Relaxed structures from a DFT study of these cases:
- tetrakis(tert-butoxo)hafnium adsorbed on amorphous Ta2O5 with 4.7 OH per nm²
- the reaction O-H* + Hf(OtBu)4 → O-Hf(OtBu)3* + tBuOH (Hf(OtBu)4 = tetrakis(tert-butoxo)hafnium) on amorphous Ta2O5 with 4.7 OH per nm²
- the reaction Hf(OtBu)4 → Hf(OtBu)3* + OtBu* (Hf(OtBu)4 = tetrakis(tert-butoxo)hafnium) on amorphous Ta2O5 with 4.7 OH per nm²

They can include metastable forms and reference structures, such as a clean host or a free molecule. Learned potentials proposed many of the starting structures, and made any amorphous part.

A slab (H12O66Ta24), relaxed in r2SCAN+rVV10 with the first 49 atoms held:
102
Lattice="11.1278 0 0 -0.443 11.4116 0 0 0 35" pbc="T T F"
H 3.724 9.519 6
H 2.882 7.387 6.176
O 2.842 9.295 6.318
O 2.924 6.495 6.567
H 0.595 9.244 6.573
H 1.854 0.684 7.546
O 0.745 9.534 7.479
H 6.773 5.905 7.679
O 9.882 7.999 7.74
O 7.698 6.181 7.752
O 4.599 10.291 7.785
O 2.536 0.328 8.125
O 4.84 5.154 8.054
Ta 2.679 9.712 8.248
Ta 3.183 6.081 8.387
O 7.596 0.341 8.471
O 9.711 10.951 8.577
H 5.228 4.593 8.747
O 1.61 5.16 8.701
O 10.525 2.332 8.774
O 10.202 5.142 8.752
Ta 9.133 6.652 8.841
O 3.209 7.957 8.753
Ta 5.841 0.005 9.033
O 1.934 2.64 8.963
Ta 10.502 9.309 9.037
O 4.866 1.625 9.154
Ta 9.224 1.087 9.33
Ta 0.371 3.85 9.551
O 7.918 2.576 9.663
O 1.227 9.525 9.707
Ta 3.028 1.444 9.814
O 8.508 8.423 9.819
O 3.427 10.754 9.916
O -0.254 7.551 10.129
O 3.652 5.793 10.381
O 8.093 5.995 10.474
O 5.946 4.169 10.618
O 5.814 10.594 10.649
Ta 7.89 4.029 10.814
O 9.86 3.814 10.904
O 9.649 0.663 11.041
O 5.704 8.032 10.97
O 10.435 9.963 11.014
O 1.763 1.004 11.234
O 3.557 2.826 11.165
O 1.224 3.877 11.188
Ta 7.494 7.897 11.373
O 2.809 8.551 11.393
Ta 4.336 4.612 11.546
Ta 0.837 8.477 11.509
Ta 4.397 9.51 11.646
Ta 0.222 0.012 12.221
O 1.212 6.694 12.269
O 7.737 9.407 12.458
O 3.73 11.215 12.507
O -0.054 2.037 12.55
O 8.01 3.531 12.592
Ta 1.956 2.694 12.724
O 1.012 10.006 12.707
O 10.284 8.102 12.754
O 5.392 5.525 12.872
Ta 10.05 3.602 12.98
O 2.954 4.575 12.981
O 9.982 5.446 12.996
O 7.732 6.841 13.004
O 4.843 9.02 13.336
O 3.519 2.249 13.733
O 9.696 11.109 13.697
O 1.575 0.859 13.757
O 0.806 3.93 13.832
Ta 1.712 5.885 13.846
Ta 3.411 0.291 14.088
Ta 9.685 7.025 14.097
O 3.03 7.16 14.107
Ta 8.194 10.15 14.162
O 6.694 11.283 14.229
Ta 6.498 5.978 14.317
O 9.405 3.167 14.744
O 0.215 6.646 14.903
O 8.672 8.48 14.968
O 2.835 10.033 15.036
O 8.338 5.676 15.154
O 6.258 4.322 15.265
O 5.641 7.242 15.265
Ta 3.925 8.455 15.254
O 4.785 0.743 15.445
Ta 8 3.767 15.845
H 3.157 4.662 15.931
O 2.433 5.3 15.898
Ta 6.487 0.32 16.039
O 7.324 2.031 16.166
O 5.378 9.693 16.157
O 7.972 10.735 16.171
H 2.763 6.152 16.354
H 6.041 9.107 16.541
O 3.282 7.643 16.693
H 8.368 10.288 16.922
O 8.499 4.196 17.609
O 6.359 0.209 17.956
H 8.471 3.616 18.373
H 5.473 10.926 18.446

A slab (C12H38HfO69Ta24), relaxed in r2SCAN+rVV10 with the first 49 atoms held:
144
Lattice="11.1278 0 0 -0.443 11.4116 0 0 0 35" pbc="T T F"
H 3.724 9.519 6
H 2.882 7.387 6.176
O 2.842 9.295 6.318
O 2.924 6.495 6.567
H 0.595 9.244 6.573
H 1.854 0.684 7.546
O 0.745 9.534 7.479
H 6.773 5.905 7.679
O 9.882 7.999 7.74
O 7.698 6.181 7.752
O 4.599 10.291 7.785
O 2.536 0.328 8.125
O 4.84 5.154 8.054
Ta 2.679 9.712 8.248
Ta 3.183 6.081 8.387
O 7.596 0.341 8.471
O 9.711 10.951 8.577
H 5.228 4.593 8.747
O 1.61 5.16 8.701
O 10.525 2.332 8.774
O 10.202 5.142 8.752
Ta 9.133 6.652 8.841
O 3.209 7.957 8.753
Ta 5.841 0.005 9.033
O 1.934 2.64 8.963
Ta 10.502 9.309 9.037
O 4.866 1.625 9.154
Ta 9.224 1.087 9.33
Ta 0.371 3.85 9.551
O 7.918 2.576 9.663
O 1.227 9.525 9.707
Ta 3.028 1.444 9.814
O 8.508 8.423 9.819
O 3.427 10.754 9.916
O -0.254 7.551 10.129
O 3.652 5.793 10.381
O 8.093 5.995 10.474
O 5.946 4.169 10.618
O 5.814 10.594 10.649
Ta 7.89 4.029 10.814
O 9.86 3.814 10.904
O 9.649 0.663 11.041
O 5.704 8.032 10.97
O 10.435 9.963 11.014
O 1.763 1.004 11.234
O 3.557 2.826 11.165
O 1.224 3.877 11.188
Ta 7.494 7.897 11.373
O 2.809 8.551 11.393
Ta 4.32 4.61 11.553
Ta 0.806 8.416 11.556
Ta 4.373 9.526 11.585
Ta -0.212 11.397 12.224
O 1.218 6.773 12.433
O 7.702 9.402 12.472
O 3.776 11.203 12.498
O -0.041 2.025 12.564
O 8.005 3.503 12.586
Ta 1.957 2.711 12.711
O 10.183 8.086 12.718
O 0.981 9.973 12.731
O 2.909 4.595 12.945
O 5.371 5.508 12.884
Ta 10.028 3.577 12.978
O 9.958 5.415 13.024
O 7.685 6.818 13.008
O 4.888 9.031 13.325
O 3.582 2.286 13.656
O 9.687 11.105 13.691
O 1.635 0.869 13.771
O 0.787 3.909 13.847
Ta 1.696 5.787 14.043
Ta 3.488 0.38 14.073
Ta 9.634 7.02 14.096
O 3.031 7.177 14.17
Ta 8.182 10.154 14.175
Ta 6.48 5.931 14.328
O 6.682 11.292 14.258
O 9.389 3.141 14.752
O 0.131 6.671 14.937
O 2.894 10.047 14.926
Ta 4.008 8.505 15.021
O 8.645 8.486 14.984
O 8.319 5.668 15.179
O 6.275 4.26 15.25
O 5.609 7.189 15.28
O 4.816 0.793 15.465
O 2.348 5.282 15.779
Ta 8.008 3.749 15.869
Ta 6.512 0.309 16.088
O 5.41 9.697 16.101
H 0.94 10.222 16.236
O 8.027 10.783 16.175
O 7.352 2.026 16.27
H 2.813 5.919 16.34
O 3.346 7.904 16.747
H 10.657 11.151 16.763
H 5.618 9.269 16.948
H 8.353 10.242 16.9
H 2.876 0.805 17.014
C 0.297 10.444 17.088
H -0.189 9.514 17.399
H 1.41 1.667 17.521
O 8.517 4.217 17.641
H 7.472 8.349 17.616
H 0.741 6.407 17.658
C 2.175 0.954 17.836
H 5.738 6.575 17.844
O 6.345 0.081 17.972
C 1.109 11.034 18.239
H 8.46 3.579 18.358
H 2.348 4.69 18.53
H 5.681 10.702 18.496
Hf 3.242 8.559 18.555
O 2.172 10.138 18.563
H 2.735 1.383 18.669
H 10.604 5.829 18.742
C 0.324 6.513 18.663
C 7.529 8.469 18.703
H -0.046 7.535 18.787
C 5.87 6.617 18.929
O 5.177 8.939 18.933
H 7.754 9.511 18.952
H 8.355 7.845 19.052
H 6.67 5.924 19.194
H 10.981 0.463 19.281
H 4.95 6.276 19.413
C 6.223 8.038 19.365
C 1.944 4.808 19.537
C 0.24 11.193 19.481
O 2.453 7.141 19.574
H 1.163 4.057 19.677
C 1.378 6.211 19.725
H -0.17 10.226 19.78
H 1.271 0.181 20.31
H 2.738 4.62 20.263
C 6.325 8.138 20.88
C 0.808 6.393 21.126
H 0.432 7.411 21.249
H 6.545 9.165 21.176
H -0.014 5.696 21.302
H 7.116 7.489 21.26
H 5.382 7.837 21.342
H 1.58 6.216 21.875

A slab (C12H38HfO69Ta24), relaxed in r2SCAN+rVV10 with the first 49 atoms held:
144
Lattice="11.1278 0 0 -0.443 11.4116 0 0 0 35" pbc="T T F"
H 3.724 9.519 6
H 2.882 7.387 6.176
O 2.842 9.295 6.318
O 2.924 6.495 6.567
H 0.595 9.244 6.573
H 1.854 0.684 7.546
O 0.745 9.534 7.479
H 6.773 5.905 7.679
O 9.882 7.999 7.74
O 7.698 6.181 7.752
O 4.599 10.292 7.785
O 2.536 0.328 8.125
O 4.84 5.154 8.054
Ta 2.679 9.712 8.248
Ta 3.183 6.081 8.387
O 7.596 0.341 8.471
O 9.711 10.951 8.577
H 5.228 4.592 8.747
O 1.61 5.16 8.701
O 10.525 2.332 8.774
O 10.202 5.142 8.752
Ta 9.133 6.652 8.841
O 3.209 7.957 8.753
Ta 5.841 0.005 9.033
O 1.934 2.64 8.963
Ta 10.502 9.309 9.037
O 4.866 1.625 9.154
Ta 9.224 1.087 9.33
Ta 0.372 3.85 9.551
O 7.918 2.576 9.663
O 1.227 9.526 9.707
Ta 3.028 1.444 9.814
O 8.508 8.423 9.819
O 3.427 10.754 9.916
O -0.254 7.551 10.129
O 3.652 5.792 10.381
O 8.093 5.994 10.474
O 5.946 4.169 10.618
O 5.814 10.594 10.649
Ta 7.89 4.029 10.814
O 9.86 3.814 10.904
O 9.649 0.663 11.041
O 5.704 8.032 10.97
O 10.435 9.963 11.014
O 1.763 1.004 11.234
O 3.557 2.826 11.165
O 1.224 3.877 11.188
Ta 7.494 7.897 11.373
O 2.809 8.551 11.393
Ta 4.32 4.61 11.554
Ta 0.805 8.415 11.557
Ta 4.373 9.525 11.585
Ta -0.211 11.395 12.224
O 1.219 6.775 12.438
O 7.698 9.4 12.478
O 3.778 11.199 12.506
O -0.038 2.023 12.565
O 8.007 3.505 12.584
Ta 1.96 2.707 12.714
O 10.183 8.085 12.714
O 0.981 9.972 12.731
O 2.909 4.594 12.947
O 5.377 5.492 12.888
Ta 10.033 3.579 12.97
O 9.969 5.416 13.014
O 7.687 6.815 13.003
O 4.888 9.026 13.323
O 3.587 2.284 13.658
O 9.687 11.102 13.691
O 1.641 0.867 13.773
O 0.787 3.905 13.849
Ta 1.695 5.785 14.045
Ta 3.495 0.378 14.082
Ta 9.632 7.017 14.092
O 3.033 7.172 14.175
Ta 8.181 10.155 14.18
Ta 6.492 5.918 14.329
O 6.69 11.303 14.274
O 9.377 3.136 14.739
O 0.124 6.664 14.943
O 2.9 10.041 14.934
Ta 4.016 8.501 15.02
O 8.65 8.485 14.985
O 8.33 5.667 15.169
O 6.294 4.252 15.262
O 5.617 7.177 15.275
O 4.826 0.789 15.474
O 2.338 5.284 15.787
Ta 8.02 3.723 15.884
Ta 6.518 0.303 16.111
O 5.429 9.681 16.087
O 8.034 10.781 16.184
O 7.357 2.019 16.333
H 2.807 5.927 16.337
H 0.954 10.034 16.366
O 3.367 7.887 16.749
H 5.642 9.244 16.928
H 8.37 10.247 16.909
H 10.681 10.977 16.89
H 2.926 0.585 17.057
C 0.323 10.277 17.223
H 1.493 1.508 17.559
O 8.621 4.264 17.6
H 7.543 8.344 17.602
H -0.16 9.357 17.569
H 9.11 5.085 17.715
H 5.864 6.522 17.811
C 2.244 0.785 17.885
H 0.687 6.114 17.853
O 6.324 0.033 17.981
C 1.153 10.898 18.345
H 2.564 4.55 18.405
H 5.682 10.647 18.502
Hf 3.302 8.44 18.59
H 2.832 1.226 18.692
C 7.598 8.458 18.69
O 2.199 9.992 18.697
C 0.411 6.161 18.911
C 5.993 6.556 18.897
O 5.236 8.856 18.928
H 7.791 9.504 18.945
H 8.445 7.863 19.041
H 10.783 5.395 19.109
H -0.019 7.143 19.127
H 6.801 5.872 19.164
C 6.307 7.98 19.349
H 11.057 0.411 19.368
H 5.079 6.189 19.372
C 2.28 4.581 19.459
H 1.585 3.759 19.646
O 2.58 6.951 19.554
C 0.297 11.125 19.586
C 1.63 5.918 19.8
H -0.137 10.182 19.924
H 3.169 4.425 20.072
H 1.347 0.126 20.394
C 6.409 8.067 20.865
H 7.214 7.431 21.238
H 6.605 9.095 21.173
C 1.246 5.983 21.273
H 5.473 7.739 21.324
H 0.523 5.204 21.52
H 0.807 6.955 21.506
H 2.13 5.845 21.898

A slab (C16H48HfO70Ta24), relaxed in r2SCAN+rVV10 with the first 49 atoms held:
159
Lattice="11.1278 0 0 -0.443 11.4116 0 0 0 35" pbc="T T F"
H 3.724 9.519 6
H 2.882 7.387 6.176
O 2.842 9.295 6.318
O 2.924 6.495 6.567
H 0.595 9.244 6.573
H 1.854 0.684 7.546
O 0.745 9.534 7.479
H 6.773 5.905 7.679
O 9.882 7.999 7.74
O 7.698 6.181 7.752
O 4.599 10.292 7.785
O 2.536 0.328 8.125
O 4.84 5.154 8.054
Ta 2.679 9.712 8.248
Ta 3.183 6.081 8.387
O 7.596 0.341 8.471
O 9.711 10.951 8.577
H 5.228 4.592 8.747
O 1.61 5.16 8.701
O 10.525 2.332 8.774
O 10.202 5.142 8.752
Ta 9.133 6.652 8.841
O 3.209 7.957 8.753
Ta 5.841 0.005 9.033
O 1.934 2.64 8.963
Ta 10.502 9.309 9.037
O 4.866 1.625 9.154
Ta 9.224 1.087 9.33
Ta 0.372 3.85 9.551
O 7.918 2.576 9.663
O 1.227 9.526 9.707
Ta 3.028 1.444 9.814
O 8.508 8.423 9.819
O 3.427 10.754 9.916
O -0.254 7.551 10.128
O 3.652 5.792 10.381
O 8.093 5.994 10.474
O 5.946 4.169 10.618
O 5.814 10.594 10.649
Ta 7.89 4.029 10.814
O 9.86 3.814 10.904
O 9.649 0.663 11.041
O 5.704 8.032 10.97
O 10.435 9.963 11.014
O 1.763 1.004 11.234
O 3.557 2.826 11.165
O 1.224 3.877 11.188
Ta 7.494 7.897 11.373
O 2.809 8.551 11.393
Ta 4.333 4.613 11.553
Ta 0.8 8.416 11.553
Ta 4.373 9.52 11.595
Ta 0.267 0.002 12.184
O 1.217 6.755 12.415
O 7.708 9.438 12.447
O 3.786 11.239 12.502
O -0.057 2.032 12.604
O 7.956 3.45 12.556
Ta 1.914 2.765 12.717
O 10.189 8.074 12.729
O 0.998 9.976 12.716
O 2.895 4.638 12.943
O 5.369 5.528 12.876
O 7.678 6.831 13.017
Ta 9.922 3.529 13.082
O 9.876 5.384 13.069
O 4.853 9.021 13.328
O 1.665 0.865 13.739
O 3.558 2.355 13.702
O 9.78 11.094 13.704
O 0.766 3.936 13.863
Ta 1.708 5.831 14.04
Ta 3.508 0.445 14.059
Ta 9.617 6.994 14.106
Ta 8.258 10.18 14.108
O 7.287 0.078 14.194
Ta 6.499 5.885 14.343
O 2.934 7.279 14.329
O 9.232 3.155 14.761
O 0.12 6.632 14.942
O 8.647 8.535 14.953
O 3.055 10.168 15.017
O 6.432 4.166 15.102
Ta 4.048 8.54 15.119
O 8.301 5.783 15.287
O 5.606 7.191 15.27
O 4.917 0.94 15.46
O 2.374 5.207 15.772
H 0.057 11.174 15.848
Ta 6.602 0.412 15.937
H 0.836 2.279 15.906
O 5.58 9.806 16.027
H 2.337 4.291 16.058
Ta 8.07 3.922 16.225
O 8.15 10.782 16.162
H 6.233 9.206 16.412
O 7.686 1.9 16.587
H 2.456 1.994 16.603
H 1.543 10.761 16.721
C 1.394 2.144 16.834
H 4.572 4.37 16.848
H 10.544 4.397 16.777
H 8.387 10.063 16.774
C 0.504 11.069 16.838
O 3.483 8.058 16.891
H 3.105 7.183 17.049
O 9.682 4.29 17.191
H 1.302 3.049 17.444
H 5.007 6.006 17.359
H -0.019 10.277 17.379
C 0.835 0.96 17.619
H 9.534 8.066 17.64
O 7.057 4.343 17.744
C 4.759 5.005 17.713
H 7.772 7.931 17.786
O 10.591 1.221 17.86
O 6.623 0.116 17.954
H 5.209 2.42 18.192
Hf 8.787 0.73 18.252
H 3.842 5.064 18.304
C 8.714 7.927 18.348
H 5.881 10.688 18.314
C 5.88 4.435 18.561
O 8.623 10.28 18.741
H 2.624 0.669 18.8
H 8.822 6.936 18.793
C 1.556 0.837 18.958
C 5.511 3.039 19.039
H 6.434 6.365 19.333
C 8.731 9.029 19.405
H 1.432 1.75 19.544
H 6.346 2.555 19.542
H -0.24 9.102 19.485
H 0.713 11.407 19.527
H 4.666 3.1 19.729
C 6.208 5.37 19.716
H 6.606 8.886 19.805
O 8.494 1.63 19.916
H 10.602 3.237 19.978
H 9.116 4.168 20.096
C 10.048 8.995 20.174
H 7.072 5.01 20.274
H 5.357 5.446 20.395
C 7.549 8.896 20.36
C 9.782 3.502 20.647
H 10.159 8.047 20.705
H 7.608 7.969 20.934
H 10.084 9.81 20.898
H 10.783 0.977 21.063
C 9.036 2.245 21.081
H 7.533 9.739 21.054
H 10.185 4.034 21.512
H 7.193 3.282 21.564
C 9.983 1.254 21.75
H 9.439 0.352 22.037
C 7.883 2.574 22.023
H 7.329 1.665 22.266
H 10.429 1.689 22.646
H 8.259 3.011 22.95
